Relaxed point defects in Ga3AlO6 (P-1)

Each is one defect in a periodic cell, named by the atoms that it adds and removes. Nearby atoms may have rearranged, and its site needn't be the most stable one. Unless it was free, the lattice is the bulk crystal's, which may come from another functional.

One interstitial Si atom (Al10Ga30O60Si, charge +2), loosely relaxed in r2SCAN:
101
Lattice="4.5004 7.4543 5.6025 7.4972 -4.6652 5.5853 9.0047 -1.3901 -5.5928" pbc="T T T"
O 7.497 -1.039 -4.306
O 8.957 -2.527 -2.186
O 12.086 -2.518 -2.151
Ga 6.036 0.564 -1.759
Ga 8.996 0.743 -1.671
Ga 12.044 0.681 -1.539
O 7.552 -0.356 -1.358
O 4.45 -0.297 -1.386
O 10.51 -0.271 -1.444
O 13.539 -0.346 -1.322
Ga 10.52 -2.158 -1.1
Al 7.522 -2.172 -1.039
Al 13.519 -2.191 -1.003
Ga 11.968 3.83 -0.942
O 13.553 -4.021 -0.374
O 6.042 1.865 -0.398
O 9.047 2.048 -0.333
O 11.917 1.971 -0.217
O 8.957 -1.956 0.323
O 12.069 -1.973 0.308
O 14.988 -2.038 0.337
O 6.044 -1.939 0.302
O 10.445 4.012 0.377
O 13.54 4.051 0.37
Al 4.467 1.816 0.523
Al 14.992 -3.867 0.97
Ga 12.009 -3.842 1.003
Ga 7.557 2.196 1.021
Al 10.496 2.18 1.06
Ga 13.503 2.185 1.137
O 4.474 0.279 1.341
O 1.54 0.323 1.395
O 10.496 0.349 1.36
O 13.516 0.294 1.447
O 7.476 0.358 1.44
Ga 10.517 5.373 1.65
Ga 2.992 -0.784 1.67
Ga 5.999 -0.696 1.676
Ga 9.004 -0.658 1.666
Ga 11.983 -0.698 1.661
Ga 15.038 -0.716 1.657
Ga 13.493 5.414 1.659
O 13.569 -3.507 2.119
O 16.45 -3.508 2.126
O 10.476 -3.361 2.125
Si 4.528 3.811 2.125
O 7.559 -3.491 2.154
O 9.056 2.533 2.206
O 15.06 2.542 2.229
O 11.932 2.564 2.206
O 3.223 2.69 2.242
O 5.819 2.681 2.22
O 5.946 -1.153 3.43
O 11.945 -1.175 3.431
O 15.09 -1.169 3.442
O 17.977 -1.179 3.432
O 9.047 -1.133 3.44
O 7.381 4.896 3.413
O 10.557 4.955 3.435
O 4.536 4.43 3.704
Ga 10.383 -4.084 3.789
Ga 7.471 -3.985 3.925
Ga 17.977 2.086 3.938
Ga 9.061 2.065 3.988
Ga 11.997 2.118 3.965
Ga 15.005 2.063 3.995
Ga 6.016 2.086 4.051
O 7.52 1.089 4.205
O 10.55 1.019 4.342
O 16.507 1.032 4.299
O 13.476 1.067 4.315
Ga 13.519 -0.854 4.489
Ga 7.492 -0.799 4.534
Ga 8.963 5.249 4.497
Al 10.494 -0.847 4.558
Al 16.527 -0.8 4.581
Al 6.006 5.188 4.677
O 10.405 -2.781 5.156
O 7.45 -2.668 5.236
O 8.941 3.442 5.246
O 12.056 3.477 5.247
O 14.998 3.472 5.228
O 6.092 3.386 5.36
O 11.944 -1.036 5.901
O 14.989 -0.636 5.945
O 7.436 5.399 5.942
O 9.102 -0.642 5.954
Ga 8.95 -2.489 6.584
Al 7.491 3.564 6.646
Ga 10.446 3.753 6.646
Al 13.549 3.763 6.563
O 10.386 1.913 6.93
O 13.678 2.003 6.893
O 7.518 1.726 6.952
O 16.498 1.721 7.004
Ga 12.056 1.263 7.076
Ga 14.969 0.73 7.23
Ga 9.022 0.718 7.258
O 8.896 4.033 7.779
O 10.486 2.418 9.744
O 13.405 2.326 9.769

One interstitial Si atom (Al10Ga30O60Si, charge +4), loosely relaxed in r2SCAN:
101
Lattice="4.5004 7.4543 5.6025 7.4972 -4.6652 5.5853 9.0047 -1.3901 -5.5928" pbc="T T T"
O 7.474 -1 -4.232
O 10.555 -1.058 -4.131
O 12.023 -2.597 -2.109
Ga 5.971 0.766 -1.706
Ga 9.031 0.846 -1.716
Ga 12.011 0.603 -1.618
O 10.444 -0.329 -1.463
O 13.523 -0.39 -1.364
O 4.534 -0.342 -1.381
O 7.52 -0.156 -1.364
Ga 10.506 -2.202 -0.991
Al 13.5 -2.217 -0.988
Ga 11.961 3.917 -0.97
Al 7.497 -1.815 -0.884
O 11.957 1.987 -0.384
O 9.051 2.093 -0.351
O 13.509 -4.018 -0.331
O 5.91 2.012 -0.3
O 6.083 -2.016 0.302
O 8.89 -2.021 0.333
O 11.998 -1.995 0.345
O 14.977 -2.047 0.318
O 10.456 4.036 0.364
O 13.545 4.067 0.415
Al 4.494 1.844 0.893
Al 10.469 2.151 0.946
Ga 11.987 -3.851 1.045
Al 14.989 -3.843 0.975
Ga 13.537 2.134 0.993
Ga 7.539 2.23 1.066
O 10.488 0.327 1.272
O 4.471 0.174 1.362
O 7.458 0.335 1.379
O 13.544 0.266 1.393
Ga 15.071 -0.732 1.631
Ga 10.471 5.423 1.599
Ga 13.49 5.468 1.625
Ga 2.966 -0.835 1.712
Ga 6.011 -0.761 1.7
Ga 9.001 -0.654 1.655
Ga 11.994 -0.655 1.675
O 11.936 2.444 2.023
O 13.546 -3.463 2.133
O 16.468 -3.46 2.095
O 10.404 -3.565 2.163
O 7.541 -3.482 2.153
O 9.099 2.501 2.2
O 15.022 2.483 2.21
O 3.219 2.624 2.162
O 5.8 2.624 2.168
O 5.935 -1.21 3.444
O 11.945 -1.22 3.425
O 15.084 -1.156 3.427
O 9.075 -1.124 3.418
O 17.975 -1.105 3.394
O 10.695 4.848 3.436
O 13.274 4.849 3.444
O 7.4 4.945 3.411
Ga 11.989 3.391 3.469
O 4.561 4.988 3.61
Ga 7.494 -4.024 3.912
Ga 10.486 -4.023 3.931
Ga 6.02 2.037 3.996
Ga 9.132 2.003 3.978
Ga 14.888 2.02 3.985
Ga 17.921 2.115 3.966
O 7.548 1.067 4.157
O 19.449 1.118 4.209
O 16.438 1.064 4.302
O 10.699 1.061 4.378
O 13.283 1.105 4.35
Ga 7.495 -0.824 4.534
Al 10.497 -0.834 4.526
Ga 13.532 -0.828 4.454
Ga 8.958 5.217 4.546
Al 16.519 -0.756 4.57
Al 6.03 5.292 4.67
O 7.482 -2.681 5.235
O 10.592 -2.654 5.251
O 12.019 3.136 5.295
O 6.047 3.41 5.252
O 9.013 3.39 5.25
O 14.866 3.401 5.273
Si 11.994 1.378 5.579
O 9.11 -0.626 5.908
O 14.996 -0.617 5.939
O 11.968 -0.387 5.878
O 7.453 5.353 5.964
Ga 8.981 -2.466 6.572
Al 7.471 3.53 6.629
Ga 10.459 3.589 6.728
Al 13.487 3.594 6.654
O 10.715 1.636 6.842
O 13.282 1.683 6.809
O 7.551 1.707 6.887
O 16.436 1.712 7.024
Ga 9.094 0.743 7.206
Ga 14.862 0.761 7.213
Ga 11.991 -0.551 7.708
O 8.912 3.915 7.761
O 13.5 2.45 9.925

One interstitial Si atom (Al10Ga30O60Si), loosely relaxed in r2SCAN:
101
Lattice="4.5004 7.4543 5.6025 7.4972 -4.6652 5.5853 9.0047 -1.3901 -5.5928" pbc="T T T"
O 7.562 -1.029 -4.205
O 12.071 -2.724 -2.151
O 8.974 -2.498 -2.132
Ga 9.052 0.727 -1.595
Ga 12.112 0.75 -1.643
Ga 6.046 0.672 -1.522
O 10.599 -0.271 -1.376
O 4.49 -0.274 -1.341
O 7.565 -0.32 -1.241
Ga 10.55 -2.184 -1.055
Al 13.533 -2.484 -0.966
Al 7.514 -2.172 -0.994
Ga 11.978 3.913 -1.004
O 5.971 2.135 -0.372
O 9.052 2.17 -0.409
O 11.852 2.145 -0.248
O 13.402 -4.129 -0.079
O 6.011 -2.162 0.295
O 12.057 -1.962 0.314
O 10.425 4.136 0.347
O 14.998 -2.134 0.359
O 8.909 -1.99 0.388
O 13.57 4.128 0.366
Al 4.46 2.225 0.885
Ga 7.599 2.418 0.905
Al 10.477 2.303 1.006
Al 14.983 -3.882 1.144
Ga 13.471 2.271 1.11
Ga 12.008 -3.826 1.178
O 13.461 0.333 1.226
O 4.721 0.431 1.321
O 10.384 0.435 1.316
O 7.471 0.622 1.327
O 1.662 0.271 1.447
Ga 14.959 -0.687 1.572
Ga 11.899 -0.585 1.573
Ga 3.252 -0.67 1.717
Ga 8.874 -0.592 1.66
Ga 10.535 5.42 1.674
Ga 13.586 5.43 1.706
O 7.514 -3.463 2.148
Ga 6.485 -1.763 2.1
O 3.046 2.575 2.087
O 9.066 2.716 2.145
O 10.413 -3.471 2.161
O 16.469 -3.517 2.213
O 5.961 2.351 2.201
O 15.048 2.519 2.173
O 11.912 2.606 2.184
O 13.587 -3.458 2.308
Si 6.143 0.54 2.493
O 9.058 -1.16 3.427
O 17.947 -1.084 3.41
O 11.915 -1.024 3.359
O 15.074 -1.01 3.382
O 10.592 4.973 3.45
O 4.653 4.834 3.466
O 7.415 4.978 3.461
O 5.716 -2.273 3.697
O 5.063 0.343 3.753
Ga 8.861 2.021 3.822
Ga 10.482 -3.936 3.927
O 7.37 0.922 3.874
Ga 11.936 2.098 3.93
Ga 18.072 2.223 3.905
Ga 5.254 2.774 3.908
Ga 7.461 -3.915 3.97
Ga 15.034 2.143 3.962
O 10.423 1.082 4.24
O 13.486 1.154 4.179
O 16.553 1.159 4.245
Ga 13.486 -0.724 4.44
Al 10.499 -0.755 4.55
Al 16.532 -0.653 4.529
Ga 9.009 5.276 4.552
Ga 7.57 -0.81 4.691
Al 6.071 5.399 4.708
O 8.879 3.326 5.14
O 10.587 -2.576 5.176
O 12.048 3.411 5.24
O 14.914 3.442 5.297
O 6.091 3.577 5.307
O 7.585 -2.679 5.361
O 9.054 -0.574 5.918
O 11.993 -0.611 5.93
O 15.014 -0.454 5.898
O 7.544 5.468 5.987
Ga 10.397 3.392 6.405
Al 7.462 3.558 6.569
Al 13.495 3.628 6.579
Ga 9.016 -2.508 6.68
O 7.448 1.681 6.752
O 10.527 1.629 6.981
O 13.463 1.807 6.967
O 16.5 1.746 7.103
Ga 8.948 0.736 7.244
Ga 12.045 0.68 7.263
Ga 14.974 0.808 7.289
O 8.919 3.733 7.626
O 10.512 2.463 9.796
O 13.479 2.509 9.859

One interstitial Si atom (Al10Ga30O60Si, charge +1, atomic moments summing to 0.9 μB), loosely relaxed in r2SCAN:
101
Lattice="4.5004 7.4543 5.6025 7.4972 -4.6652 5.5853 9.0047 -1.3901 -5.5928" pbc="T T T"
O 7.547 -1.038 -4.205
O 12.104 -2.722 -2.14
O 8.978 -2.521 -2.144
Ga 12.198 0.593 -1.659
Ga 9.087 0.696 -1.604
Ga 6.057 0.645 -1.537
O 10.628 -0.317 -1.375
O 4.488 -0.288 -1.338
O 7.584 -0.335 -1.251
Ga 10.544 -2.22 -1.054
Al 7.519 -2.186 -1.009
Ga 11.989 3.898 -1.018
Al 13.508 -2.414 -0.906
O 5.973 2.116 -0.377
O 9.081 2.139 -0.413
O 11.949 2.054 -0.327
O 13.409 -4.124 -0.095
O 6.017 -2.15 0.263
O 12.059 -1.978 0.336
O 10.467 4.077 0.338
O 14.977 -2.107 0.381
O 8.92 -1.998 0.379
O 13.561 4.134 0.355
Al 4.456 2.235 0.85
Ga 7.62 2.369 0.881
Al 10.495 2.254 0.987
Al 14.993 -3.887 1.144
Ga 13.498 2.262 1.109
Ga 12.004 -3.855 1.173
O 13.469 0.324 1.204
O 10.403 0.41 1.298
O 4.682 0.462 1.336
O 7.446 0.583 1.346
O 1.656 0.278 1.453
Ga 14.981 -0.655 1.581
Ga 8.887 -0.597 1.639
Ga 11.916 -0.602 1.592
Ga 3.231 -0.67 1.722
Ga 10.541 5.386 1.658
Ga 13.576 5.44 1.7
O 7.481 -3.409 2.142
Ga 6.317 -1.703 2.069
O 3.111 2.553 2.134
O 9.058 2.658 2.145
O 10.416 -3.468 2.165
O 16.487 -3.515 2.221
O 5.965 2.364 2.171
O 15.066 2.523 2.188
O 11.919 2.567 2.153
O 13.58 -3.481 2.298
Si 6.071 0.588 2.52
O 9.001 -1.154 3.412
O 17.965 -1.094 3.403
O 11.898 -1.025 3.376
O 15.08 -1.014 3.384
O 4.675 4.844 3.448
O 10.592 4.945 3.435
O 7.385 4.95 3.459
O 5.828 -2.101 3.804
O 4.818 0.601 3.832
Ga 8.81 1.993 3.842
Ga 5.357 3.003 3.798
Ga 10.495 -3.929 3.928
O 7.27 0.904 3.892
Ga 11.917 2.09 3.915
Ga 18.065 2.236 3.94
Ga 7.465 -3.896 3.966
Ga 15.031 2.111 3.975
O 10.394 1.084 4.249
O 13.47 1.144 4.174
O 16.568 1.141 4.246
Ga 13.489 -0.734 4.441
Al 10.459 -0.749 4.538
Al 16.545 -0.679 4.518
Ga 9.012 5.253 4.521
Ga 7.5 -0.892 4.666
Al 6.087 5.452 4.747
O 10.564 -2.566 5.184
O 8.875 3.328 5.161
O 12.047 3.401 5.234
O 14.929 3.42 5.304
O 6.08 3.596 5.332
O 7.59 -2.716 5.407
O 9.037 -0.598 5.918
O 11.988 -0.61 5.93
O 15.024 -0.488 5.895
O 7.545 5.479 5.99
Ga 10.429 3.407 6.416
Al 7.491 3.593 6.597
Al 13.49 3.639 6.589
Ga 9.037 -2.493 6.701
O 7.48 1.724 6.787
O 10.515 1.643 6.989
O 13.469 1.815 6.968
O 16.503 1.713 7.094
Ga 8.949 0.717 7.234
Ga 12.041 0.706 7.228
Ga 14.972 0.786 7.276
O 8.971 3.867 7.667
O 10.513 2.477 9.782
O 13.484 2.525 9.85

One interstitial Si atom (Al10Ga30O60Si, charge +3, atomic moments summing to 0.7 μB), loosely relaxed in r2SCAN:
101
Lattice="4.5004 7.4543 5.6025 7.4972 -4.6652 5.5853 9.0047 -1.3901 -5.5928" pbc="T T T"
O 7.464 -1.007 -4.327
O 8.94 -2.492 -2.223
O 12.049 -2.544 -2.195
Si 11.372 1.733 -2.111
Ga 5.969 0.704 -1.675
Ga 8.837 0.762 -1.701
O 10.66 0.281 -1.65
O 7.464 -0.359 -1.381
O 13.502 -0.406 -1.397
O 4.474 -0.311 -1.441
Ga 10.476 -2.437 -1.153
Al 13.573 -2.238 -1.133
Al 7.494 -2.197 -1.038
Ga 12.146 4.085 -0.898
O 12.018 1.986 -0.583
O 13.487 -3.993 -0.385
Ga 12.095 0.026 -0.311
O 5.998 1.984 -0.302
O 9.066 2.049 -0.342
O 9.028 -2.045 0.247
O 11.965 -1.885 0.229
O 6.05 -2 0.276
O 14.946 -2.047 0.278
O 10.541 3.988 0.291
O 13.575 4.09 0.398
Al 14.967 -3.832 0.941
Ga 12.008 -3.963 1.023
Al 4.522 2.205 1
Ga 7.489 2.172 1.111
Al 10.461 2.209 1.054
O 10.66 0.272 1.162
Ga 13.627 2.252 1.177
O 13.374 0.216 1.29
O 7.569 0.284 1.347
O 4.501 0.382 1.312
O 1.533 0.363 1.401
Ga 14.992 -0.758 1.625
Ga 3.033 -0.678 1.614
Ga 6.006 -0.655 1.573
Ga 9.069 -0.744 1.593
Ga 13.493 5.503 1.636
Ga 10.537 5.337 1.655
Ga 11.98 -1.004 1.916
O 7.593 -3.473 2.093
O 16.411 -3.488 2.087
O 10.479 -3.446 2.106
O 13.513 -3.428 2.127
O 11.966 2.501 2.079
O 3.076 2.735 2.124
O 9.083 2.509 2.176
O 15.134 2.525 2.241
O 5.932 2.564 2.17
O 18.08 -1.462 3.311
O 5.961 -1.196 3.331
O 15.078 -1.163 3.431
O 9.117 -1.124 3.389
O 7.435 4.87 3.444
O 10.572 4.859 3.412
O 4.554 4.961 3.483
O 11.949 -1.28 3.623
Ga 7.551 -3.94 3.849
Ga 10.486 -3.925 3.907
Ga 5.925 2.127 3.949
Ga 11.999 2.099 3.911
Ga 17.983 2.145 3.89
Ga 15.069 1.914 3.973
Ga 9.008 2.058 3.96
O 13.488 1.03 4.129
O 16.613 0.94 4.223
O 10.528 1.039 4.227
O 7.457 1.112 4.186
Ga 7.498 -0.775 4.437
Ga 9.005 5.25 4.523
Al 10.494 -0.771 4.647
Ga 13.535 -0.813 4.636
Al 16.467 -0.828 4.648
Al 6.045 5.284 4.603
O 7.44 -2.639 5.183
O 12.08 3.437 5.201
O 10.515 -2.622 5.271
O 15 3.29 5.254
O 5.996 3.439 5.299
O 8.958 3.387 5.263
O 9.019 -0.596 5.867
O 7.456 5.413 5.941
O 11.982 -0.627 5.976
O 15.065 -0.617 5.95
Ga 8.935 -2.49 6.477
Al 7.522 3.589 6.593
Ga 10.515 3.612 6.619
Al 13.505 3.572 6.566
O 13.511 1.751 6.913
O 16.515 1.641 6.951
O 7.459 1.733 6.951
O 10.512 1.72 6.993
Ga 8.981 0.759 7.123
Ga 12.031 0.715 7.27
Ga 14.975 0.703 7.28
O 8.949 3.96 7.719
O 10.502 2.557 9.735
O 13.514 2.465 9.847
